Relaxed surfaces of Ta14Pd6CuNi35 (Pm)

Miller indices refer to the conventional cell with roughly a = 4.6 Å, b = 5.2 Å, c = 29.7 Å, beta = 94.6°. A slab's termination, or an adsorbate's site, needn't be the most stable one. Unless it was free, the lattice is the bulk crystal's, which may come from another functional.

A (001) slab (1 Cu, 35 Ni, 6 Pd and 14 Ta atoms), relaxed in RPBE with the first 40 atoms held:
56
Lattice="4.6505 0 0 0 5.2775 0 0 0 42.6776" pbc="T T F"
Ni 1.446 1.316 11.849
Ni 3.766 2.639 11.822
Ni 1.446 3.961 11.849
Ta 3.79 0 11.871
Ni 0.604 0 13.961
Ni 2.932 1.324 13.954
Ta 0.598 2.639 13.966
Ni 2.932 3.953 13.954
Ta 2.095 0 16.076
Ni 4.418 1.315 16.069
Ni 2.09 2.639 16.068
Ni 4.418 3.962 16.069
Ni 3.582 0 18.182
Ni 1.256 1.324 18.181
Ta 3.581 2.639 18.182
Ni 1.256 3.954 18.181
Ta 0.423 0 20.293
Ni 2.748 1.315 20.292
Ni 0.422 2.639 20.292
Ni 2.748 3.962 20.292
Ni 1.914 0 22.403
Ni 4.239 1.323 22.403
Ta 1.914 2.639 22.404
Ni 4.239 3.954 22.403
Ta 3.405 0 24.512
Ni 1.08 1.316 24.515
Ni 3.407 2.639 24.514
Ni 1.08 3.962 24.515
Ni 0.244 0 26.624
Ni 2.572 1.324 26.624
Ta 0.247 2.639 26.628
Ni 2.572 3.953 26.624
Ta 1.733 0 28.725
Ni 4.058 1.316 28.739
Ni 1.742 2.639 28.738
Ni 4.058 3.962 28.739
Ni 0.897 1.323 30.841
Ni 0.897 3.955 30.841
Ni 3.218 0 30.854
Ta 3.226 2.639 30.858
Pd 0.719 2.639 7.276
Pd 3.037 1.323 7.475
Pd 3.037 3.955 7.475
Ta 0.701 0 7.645
Ni 4.593 1.317 9.724
Ta 2.199 2.639 9.672
Ni 4.593 3.96 9.724
Cu 2.211 0 9.759
Ni 2.367 1.316 32.938
Ni 0.101 2.639 32.942
Ni 2.367 3.962 32.938
Ta 0.096 0 33.016
Ta 1.522 2.639 34.955
Pd 3.848 1.314 35.202
Pd 3.848 3.963 35.202
Pd 1.516 0 35.456

A (001) slab with C added as an adsorbate (1 C, 2 Cu, 70 Ni, 12 Pd and 28 Ta atoms), relaxed in RPBE with the first 96 atoms held:
113
Lattice="4.6505 5.2775 0 -4.6505 5.2775 0 0 0 42.6776" pbc="T T F"
Pd -3.134 5.278 5.972
Pd 1.516 5.278 5.972
Pd -0.802 1.314 6.226
Pd -0.802 3.963 6.226
Pd -0.802 6.592 6.226
Pd -0.802 9.241 6.226
Ta 1.522 2.639 6.473
Ta 1.522 7.916 6.473
Ta -4.555 5.278 8.411
Ta 0.096 5.278 8.411
Ni 0.101 2.639 8.486
Ni -2.284 3.962 8.489
Ni 2.367 3.962 8.489
Ni -2.284 6.594 8.489
Ni 2.367 6.594 8.489
Ni 0.101 7.916 8.486
Ni 0.897 1.323 10.586
Ta -1.425 2.639 10.569
Ni 0.897 3.955 10.586
Ni -1.433 5.278 10.574
Ni 3.218 5.278 10.574
Ni 0.897 6.6 10.586
Ta -1.425 7.916 10.569
Ni 0.897 9.233 10.586
Ni -0.593 1.316 12.689
Ni 1.742 2.639 12.69
Ni -0.593 3.962 12.689
Ta -2.918 5.278 12.703
Ta 1.733 5.278 12.703
Ni -0.593 6.594 12.689
Ni 1.742 7.916 12.69
Ni -0.593 9.239 12.689
Ta 0.247 2.639 14.8
Ni -2.079 3.953 14.803
Ni 2.572 3.953 14.803
Ni -4.407 5.278 14.804
Ni 0.244 5.278 14.804
Ni -2.079 6.602 14.803
Ni 2.572 6.602 14.803
Ta 0.247 7.916 14.8
Ni 1.08 1.316 16.913
Ni -1.244 2.639 16.914
Ni 1.08 3.962 16.913
Ta -1.245 5.278 16.915
Ta 3.405 5.278 16.915
Ni 1.08 6.593 16.913
Ni -1.244 7.916 16.914
Ni 1.08 9.24 16.913
Ni -0.411 1.323 19.025
Ta 1.914 2.639 19.024
Ni -0.411 3.954 19.025
Ni -2.737 5.278 19.025
Ni 1.914 5.278 19.025
Ni -0.411 6.601 19.025
Ta 1.914 7.916 19.024
Ni -0.411 9.232 19.025
Ni 0.422 2.639 21.136
Ni -1.903 3.962 21.136
Ni 2.748 3.962 21.136
Ta -4.228 5.278 21.135
Ta 0.423 5.278 21.135
Ni -1.903 6.593 21.136
Ni 2.748 6.593 21.136
Ni 0.422 7.916 21.136
Ta -1.07 2.639 23.246
Ni -3.394 3.954 23.247
Ni 1.256 3.954 23.247
Ni -1.069 5.278 23.246
Ni 3.582 5.278 23.246
Ni -3.394 6.601 23.247
Ni 1.256 6.601 23.247
Ta -1.07 7.916 23.246
Ni -0.232 1.315 25.359
Ni 2.09 2.639 25.36
Ni -0.232 3.962 25.359
Ta -2.555 5.278 25.352
Ta 2.095 5.278 25.352
Ni -0.232 6.593 25.359
Ni 2.09 7.916 25.36
Ni -0.232 9.24 25.359
Ta 0.598 2.639 27.462
Ni -1.719 3.953 27.473
Ni 2.932 3.953 27.473
Ni -4.046 5.278 27.467
Ni 0.604 5.278 27.467
Ni -1.719 6.602 27.473
Ni 2.932 6.602 27.473
Ta 0.598 7.916 27.462
Ni -0.885 2.639 29.606
Ni -3.205 3.961 29.579
Ni 1.446 3.961 29.579
Ta -0.86 5.278 29.557
Ta 3.79 5.278 29.557
Ni -3.205 6.594 29.579
Ni 1.446 6.594 29.579
Ni -0.885 7.916 29.606
Ni -0.109 1.337 31.648
Ta 2.196 2.627 31.725
Ni -0.094 3.959 31.72
Cu -2.446 5.259 31.67
Cu 2.217 5.271 31.664
Ni -0.049 6.601 31.729
Ni -0.066 9.23 31.684
Ta 2.192 7.914 31.769
Ta 0.695 5.247 33.788
Ta -3.97 5.293 33.836
Pd 3.027 3.913 33.929
Pd -1.629 6.545 33.914
Pd 3.02 6.552 33.94
Pd 0.723 2.607 34.076
Pd -1.559 3.897 34.142
Pd 0.662 7.81 34.333
C -3.173 4.109 35.262

A (001) slab with O added as an adsorbate (2 Cu, 70 Ni, 1 O, 12 Pd and 28 Ta atoms), relaxed in RPBE with the first 96 atoms held:
113
Lattice="4.6505 5.2775 0 -4.6505 5.2775 0 0 0 42.6776" pbc="T T F"
Pd -3.134 5.278 5.972
Pd 1.516 5.278 5.972
Pd -0.802 1.314 6.226
Pd -0.802 3.963 6.226
Pd -0.802 6.592 6.226
Pd -0.802 9.241 6.226
Ta 1.522 2.639 6.473
Ta 1.522 7.916 6.473
Ta -4.555 5.278 8.411
Ta 0.096 5.278 8.411
Ni 0.101 2.639 8.486
Ni -2.284 3.962 8.489
Ni 2.367 3.962 8.489
Ni -2.284 6.594 8.489
Ni 2.367 6.594 8.489
Ni 0.101 7.916 8.486
Ni 0.897 1.323 10.586
Ta -1.425 2.639 10.569
Ni 0.897 3.955 10.586
Ni -1.433 5.278 10.574
Ni 3.218 5.278 10.574
Ni 0.897 6.6 10.586
Ta -1.425 7.916 10.569
Ni 0.897 9.233 10.586
Ni -0.593 1.316 12.689
Ni 1.742 2.639 12.69
Ni -0.593 3.962 12.689
Ta -2.918 5.278 12.703
Ta 1.733 5.278 12.703
Ni -0.593 6.594 12.689
Ni 1.742 7.916 12.69
Ni -0.593 9.239 12.689
Ta 0.247 2.639 14.8
Ni -2.079 3.953 14.803
Ni 2.572 3.953 14.803
Ni -4.407 5.278 14.804
Ni 0.244 5.278 14.804
Ni -2.079 6.602 14.803
Ni 2.572 6.602 14.803
Ta 0.247 7.916 14.8
Ni 1.08 1.316 16.913
Ni -1.244 2.639 16.914
Ni 1.08 3.962 16.913
Ta -1.245 5.278 16.915
Ta 3.405 5.278 16.915
Ni 1.08 6.593 16.913
Ni -1.244 7.916 16.914
Ni 1.08 9.24 16.913
Ni -0.411 1.323 19.025
Ta 1.914 2.639 19.024
Ni -0.411 3.954 19.025
Ni -2.737 5.278 19.025
Ni 1.914 5.278 19.025
Ni -0.411 6.601 19.025
Ta 1.914 7.916 19.024
Ni -0.411 9.232 19.025
Ni 0.422 2.639 21.136
Ni -1.903 3.962 21.136
Ni 2.748 3.962 21.136
Ta -4.228 5.278 21.135
Ta 0.423 5.278 21.135
Ni -1.903 6.593 21.136
Ni 2.748 6.593 21.136
Ni 0.422 7.916 21.136
Ta -1.07 2.639 23.246
Ni -3.394 3.954 23.247
Ni 1.256 3.954 23.247
Ni -1.069 5.278 23.246
Ni 3.582 5.278 23.246
Ni -3.394 6.601 23.247
Ni 1.256 6.601 23.247
Ta -1.07 7.916 23.246
Ni -0.232 1.315 25.359
Ni 2.09 2.639 25.36
Ni -0.232 3.962 25.359
Ta -2.555 5.278 25.352
Ta 2.095 5.278 25.352
Ni -0.232 6.593 25.359
Ni 2.09 7.916 25.36
Ni -0.232 9.24 25.359
Ta 0.598 2.639 27.462
Ni -1.719 3.953 27.473
Ni 2.932 3.953 27.473
Ni -4.046 5.278 27.467
Ni 0.604 5.278 27.467
Ni -1.719 6.602 27.473
Ni 2.932 6.602 27.473
Ta 0.598 7.916 27.462
Ni -0.885 2.639 29.606
Ni -3.205 3.961 29.579
Ni 1.446 3.961 29.579
Ta -0.86 5.278 29.557
Ta 3.79 5.278 29.557
Ni -3.205 6.594 29.579
Ni 1.446 6.594 29.579
Ni -0.885 7.916 29.606
Ni -0.086 1.314 31.673
Ta 2.209 2.629 31.71
Ni -0.073 3.968 31.691
Cu -2.476 5.276 31.733
Cu 2.207 5.276 31.661
Ni -0.073 6.583 31.692
Ta 2.208 7.923 31.71
Ni -0.087 9.239 31.674
Ta 0.678 5.273 33.765
Pd 3.031 3.955 33.889
Pd 3.032 6.591 33.886
Pd 0.71 2.65 34.025
Pd -1.635 3.945 33.952
Pd -1.635 6.602 33.953
Pd 0.711 7.897 34.025
Ta -3.937 5.274 34.47
O -4.189 5.27 36.189

A (001) slab with O added as an adsorbate (2 Cu, 70 Ni, 1 O, 12 Pd and 28 Ta atoms), relaxed in RPBE with the first 96 atoms held:
113
Lattice="4.6505 5.2775 0 -4.6505 5.2775 0 0 0 42.6776" pbc="T T F"
Pd 0.719 2.639 6.026
Pd 0.719 7.916 6.026
Pd -1.614 3.955 6.225
Pd 3.037 3.955 6.225
Pd -1.614 6.601 6.225
Pd 3.037 6.601 6.225
Ta -3.949 5.278 6.395
Ta 0.701 5.278 6.395
Ta 2.199 2.639 8.422
Ta 2.199 7.916 8.422
Ni -0.057 1.317 8.474
Ni -0.057 3.96 8.474
Cu -2.44 5.278 8.509
Cu 2.211 5.278 8.509
Ni -0.057 6.595 8.474
Ni -0.057 9.238 8.474
Ni -0.885 2.639 10.572
Ni -3.205 3.961 10.599
Ni 1.446 3.961 10.599
Ta -0.86 5.278 10.621
Ta 3.79 5.278 10.621
Ni -3.205 6.594 10.599
Ni 1.446 6.594 10.599
Ni -0.885 7.916 10.572
Ta 0.598 2.639 12.716
Ni -1.719 3.953 12.704
Ni 2.932 3.953 12.704
Ni -4.046 5.278 12.711
Ni 0.604 5.278 12.711
Ni -1.719 6.602 12.704
Ni 2.932 6.602 12.704
Ta 0.598 7.916 12.716
Ni -0.232 1.315 14.819
Ni 2.09 2.639 14.818
Ni -0.232 3.962 14.819
Ta -2.555 5.278 14.826
Ta 2.095 5.278 14.826
Ni -0.232 6.593 14.819
Ni 2.09 7.916 14.818
Ni -0.232 9.24 14.819
Ta -1.07 2.639 16.932
Ni -3.394 3.954 16.931
Ni 1.256 3.954 16.931
Ni -1.069 5.278 16.932
Ni 3.582 5.278 16.932
Ni -3.394 6.601 16.931
Ni 1.256 6.601 16.931
Ta -1.07 7.916 16.932
Ni 0.422 2.639 19.042
Ni -1.903 3.962 19.042
Ni 2.748 3.962 19.042
Ta -4.228 5.278 19.043
Ta 0.423 5.278 19.043
Ni -1.903 6.593 19.042
Ni 2.748 6.593 19.042
Ni 0.422 7.916 19.042
Ni -0.411 1.323 21.153
Ta 1.914 2.639 21.154
Ni -0.411 3.954 21.153
Ni -2.737 5.278 21.153
Ni 1.914 5.278 21.153
Ni -0.411 6.601 21.153
Ta 1.914 7.916 21.154
Ni -0.411 9.232 21.153
Ni 1.08 1.316 23.265
Ni -1.244 2.639 23.264
Ni 1.08 3.962 23.265
Ta -1.245 5.278 23.262
Ta 3.405 5.278 23.262
Ni 1.08 6.593 23.265
Ni -1.244 7.916 23.264
Ni 1.08 9.24 23.265
Ta 0.247 2.639 25.378
Ni -2.079 3.953 25.374
Ni 2.572 3.953 25.374
Ni -4.407 5.278 25.374
Ni 0.244 5.278 25.374
Ni -2.079 6.602 25.374
Ni 2.572 6.602 25.374
Ta 0.247 7.916 25.378
Ni -0.593 1.316 27.489
Ni 1.742 2.639 27.488
Ni -0.593 3.962 27.489
Ta -2.918 5.278 27.475
Ta 1.733 5.278 27.475
Ni -0.593 6.594 27.489
Ni 1.742 7.916 27.488
Ni -0.593 9.239 27.489
Ni 0.897 1.323 29.591
Ta -1.425 2.639 29.608
Ni 0.897 3.955 29.591
Ni -1.433 5.278 29.604
Ni 3.218 5.278 29.604
Ni 0.897 6.6 29.591
Ta -1.425 7.916 29.608
Ni 0.897 9.233 29.591
Ni 0.08 2.636 31.704
Ni 2.391 3.942 31.677
Ni -2.272 3.955 31.681
Ta -4.552 5.288 31.714
Ta 0.098 5.262 31.715
Ni -2.259 6.609 31.678
Ni 2.378 6.596 31.68
Ni 0.107 7.913 31.691
Ta 1.568 7.911 33.698
Pd -0.751 1.307 33.934
Pd -0.75 3.96 33.936
Pd -0.76 6.589 33.895
Pd -0.762 9.232 33.892
Pd -3.089 5.244 34.049
Pd 1.562 5.3 34.051
Ta 1.55 2.633 34.337
O 1.834 2.625 36.058

A (001) slab (2 Cu, 70 Ni, 12 Pd and 28 Ta atoms), relaxed in RPBE with the first 96 atoms held:
112
Lattice="4.6505 5.2775 0 -4.6505 5.2775 0 0 0 42.6776" pbc="T T F"
Pd -3.134 5.278 5.972
Pd 1.516 5.278 5.972
Pd -0.802 1.314 6.226
Pd -0.802 3.963 6.226
Pd -0.802 6.592 6.226
Pd -0.802 9.241 6.226
Ta 1.522 2.639 6.473
Ta 1.522 7.916 6.473
Ta -4.555 5.278 8.411
Ta 0.096 5.278 8.411
Ni 0.101 2.639 8.486
Ni -2.284 3.962 8.489
Ni 2.367 3.962 8.489
Ni -2.284 6.594 8.489
Ni 2.367 6.594 8.489
Ni 0.101 7.916 8.486
Ni 0.897 1.323 10.586
Ta -1.425 2.639 10.569
Ni 0.897 3.955 10.586
Ni -1.433 5.278 10.574
Ni 3.218 5.278 10.574
Ni 0.897 6.6 10.586
Ta -1.425 7.916 10.569
Ni 0.897 9.233 10.586
Ni -0.593 1.316 12.689
Ni 1.742 2.639 12.69
Ni -0.593 3.962 12.689
Ta -2.918 5.278 12.703
Ta 1.733 5.278 12.703
Ni -0.593 6.594 12.689
Ni 1.742 7.916 12.69
Ni -0.593 9.239 12.689
Ta 0.247 2.639 14.8
Ni -2.079 3.953 14.803
Ni 2.572 3.953 14.803
Ni -4.407 5.278 14.804
Ni 0.244 5.278 14.804
Ni -2.079 6.602 14.803
Ni 2.572 6.602 14.803
Ta 0.247 7.916 14.8
Ni 1.08 1.316 16.913
Ni -1.244 2.639 16.914
Ni 1.08 3.962 16.913
Ta -1.245 5.278 16.915
Ta 3.405 5.278 16.915
Ni 1.08 6.593 16.913
Ni -1.244 7.916 16.914
Ni 1.08 9.24 16.913
Ni -0.411 1.323 19.025
Ta 1.914 2.639 19.024
Ni -0.411 3.954 19.025
Ni -2.737 5.278 19.025
Ni 1.914 5.278 19.025
Ni -0.411 6.601 19.025
Ta 1.914 7.916 19.024
Ni -0.411 9.232 19.025
Ni 0.422 2.639 21.136
Ni -1.903 3.962 21.136
Ni 2.748 3.962 21.136
Ta -4.228 5.278 21.135
Ta 0.423 5.278 21.135
Ni -1.903 6.593 21.136
Ni 2.748 6.593 21.136
Ni 0.422 7.916 21.136
Ta -1.07 2.639 23.246
Ni -3.394 3.954 23.247
Ni 1.256 3.954 23.247
Ni -1.069 5.278 23.246
Ni 3.582 5.278 23.246
Ni -3.394 6.601 23.247
Ni 1.256 6.601 23.247
Ta -1.07 7.916 23.246
Ni -0.232 1.315 25.359
Ni 2.09 2.639 25.36
Ni -0.232 3.962 25.359
Ta -2.555 5.278 25.352
Ta 2.095 5.278 25.352
Ni -0.232 6.593 25.359
Ni 2.09 7.916 25.36
Ni -0.232 9.24 25.359
Ta 0.598 2.639 27.462
Ni -1.719 3.953 27.473
Ni 2.932 3.953 27.473
Ni -4.046 5.278 27.467
Ni 0.604 5.278 27.467
Ni -1.719 6.602 27.473
Ni 2.932 6.602 27.473
Ta 0.598 7.916 27.462
Ni -0.885 2.639 29.606
Ni -3.205 3.961 29.579
Ni 1.446 3.961 29.579
Ta -0.86 5.278 29.557
Ta 3.79 5.278 29.557
Ni -3.205 6.594 29.579
Ni 1.446 6.594 29.579
Ni -0.885 7.916 29.606
Ni -0.057 1.318 31.704
Ni -0.057 3.96 31.704
Cu -2.44 5.278 31.668
Cu 2.21 5.278 31.668
Ni -0.057 6.595 31.704
Ni -0.057 9.238 31.704
Ta 2.198 2.639 31.753
Ta 2.198 7.916 31.753
Ta -3.948 5.278 33.782
Ta 0.702 5.278 33.782
Pd -1.614 3.954 33.951
Pd 3.036 3.954 33.951
Pd -1.614 6.601 33.95
Pd 3.036 6.601 33.95
Pd 0.718 2.639 34.16
Pd 0.718 7.917 34.16
